Relaxed crystal structures

Tm4Zr3O12 (P-1), relaxed in r2SCAN:
{"group": "P-1", "cell": {"a": 6.259, "b": 6.296, "c": 6.446, "alpha": 99.84, "beta": 98.85, "gamma": 99.47}, "sites": [["Tm", "2i", 0.3057, 0.1352, 0.6107], ["Tm", "2i", 0.3889, 0.6989, 0.865], ["Zr", "1a", 0, 0, 0], ["Zr", "2i", 0.1506, 0.6045, 0.3267], ["O", "2i", 0.032, 0.677, 0.8908], ["O", "2i", 0.0796, 0.9192, 0.3106], ["O", "2i", 0.1741, 0.4292, 0.5747], ["O", "2i", 0.3162, 0.0689, 0.9399], ["O", "2i", 0.4162, 0.5819, 0.1783], ["O", "2i", 0.4155, 0.8137, 0.5679]]}
